Relaxed surfaces of InSb2Al2Bi (I-4m2)

Miller indices refer to the conventional cell with roughly a = 4.5 Å, c = 19.0 Å. A slab's termination, or an adsorbate's site, needn't be the most stable one. Unless it was free, the lattice is the bulk crystal's, which may come from another functional.

A (116) slab (10 Al, 5 Bi, 5 In and 10 Sb atoms), relaxed in r2SCAN+rVV10:
30
Lattice="6.3289 0 0 0 13.444 0 0 0 23.5764" pbc="T T F"
Bi 1.47 9.022 7.026
Sb 1.619 13.364 6.96
Sb 1.375 4.622 7.105
In 2.81 2.311 7.789
Al 2.727 6.764 7.892
Al 2.872 11.21 7.865
In 0.197 0.052 9.422
Al 0.142 4.529 9.482
Bi 4.879 6.769 9.547
Al 0.191 8.99 9.479
Sb 4.941 11.162 9.498
Sb 4.9 2.358 9.636
Sb 1.683 8.922 11.736
Sb 1.683 0.126 11.841
Al 3.291 2.278 11.788
Bi 1.679 4.524 11.788
Al 3.291 6.77 11.789
In 3.289 11.246 11.788
Sb 4.9 6.691 13.941
Bi 4.879 2.28 14.029
Al 0.191 0.058 14.098
Al 0.142 4.52 14.094
Sb 4.941 11.33 14.079
In 0.197 8.997 14.155
Al 2.727 2.284 15.684
Al 2.872 11.283 15.711
In 2.81 6.737 15.788
Sb 1.375 4.427 16.472
Bi 1.47 0.026 16.551
Sb 1.619 9.129 16.617

A (100) slab (10 Al, 5 Bi, 5 In and 10 Sb atoms), relaxed in r2SCAN+rVV10:
30
Lattice="4.4752 0 0 0 19.0387 0 0 0 23.4104" pbc="T T F"
Sb 2.238 7.906 6.893
Bi 2.238 14.355 6.918
Sb 2.238 1.825 7.036
Al 0 6.69 7.711
In 0 0.363 7.798
Al 0 13.062 7.801
Al 2.238 3.029 9.425
In 2.238 9.339 9.351
Al 2.238 15.657 9.364
Bi 0 4.633 9.485
Sb 0 11.047 9.499
Sb 0 17.16 9.452
Sb 2.238 1.582 11.705
Al 0 6.252 11.705
Sb 2.238 7.748 11.705
Al 0 12.554 11.705
Bi 2.238 14.171 11.705
In 0 18.888 11.705
Bi 0 4.633 13.925
Sb 0 11.047 13.911
Al 2.238 3.029 13.986
Al 2.238 15.657 14.047
Sb 0 17.16 13.959
In 2.238 9.339 14.059
In 0 0.363 15.613
Al 0 13.062 15.61
Al 0 6.69 15.7
Sb 2.238 1.825 16.375
Sb 2.238 7.906 16.517
Bi 2.238 14.355 16.492

A (112) slab (10 Al, 5 Bi, 5 In and 10 Sb atoms), relaxed in r2SCAN+rVV10:
30
Lattice="6.3289 0 0 0 10.0315 0 0 0 30.4745" pbc="T T F"
Sb 4.417 0.043 8.151
Bi 1.816 3.265 9.078
Al 6.123 1.573 9.343
In 5.825 8.197 9.708
Sb 4.695 5.685 9.944
Al 3.05 1.068 10.251
Al 0.166 4.105 11.167
Sb 1.628 9.089 11.327
In 3.338 6.918 12.112
Bi 4.851 2.02 12.202
Sb 1.665 4.936 13.211
Al 0.069 10.026 13.285
Al 3.244 3.063 14.237
Sb 4.79 8.121 14.246
Bi 1.701 1.023 15.237
In 0.076 6.039 15.237
Sb 4.79 3.956 16.228
Al 3.244 9.014 16.237
Al 0.069 2.051 17.19
Sb 1.665 7.141 17.263
Bi 4.851 0.025 18.273
In 3.338 5.16 18.363
Sb 1.628 2.988 19.147
Al 0.166 7.973 19.308
Al 3.05 0.978 20.223
Sb 4.695 6.393 20.531
In 5.825 3.88 20.766
Al 6.123 0.472 21.131
Bi 1.816 8.812 21.396
Sb 4.417 2.002 22.324

A (001) slab (8 Al, 4 Bi, 4 In and 8 Sb atoms), relaxed in r2SCAN+rVV10:
24
Lattice="6.3289 0 0 0 6.3289 0 0 0 33.4987" pbc="T T F"
In 0 0 8.621
Sb 1.892 1.892 8.8
Sb 4.437 4.437 8.8
Al 3.164 0 10.374
Al 0 3.164 10.374
Bi 4.769 1.56 11.993
Bi 1.56 4.769 11.993
Al 3.164 3.164 13.544
Al 0 0 13.61
Sb 1.595 1.595 15.055
Sb 4.734 4.734 15.055
In 3.164 0 16.749
In 0 3.164 16.749
Sb 4.76 1.569 18.443
Sb 1.569 4.76 18.443
Al 3.164 3.164 19.889
Al 0 0 19.955
Bi 1.604 1.604 21.505
Bi 4.725 4.725 21.505
Al 3.164 0 23.125
Al 0 3.164 23.125
Sb 5.056 1.273 24.698
Sb 1.273 5.056 24.698
In 3.164 3.164 24.878
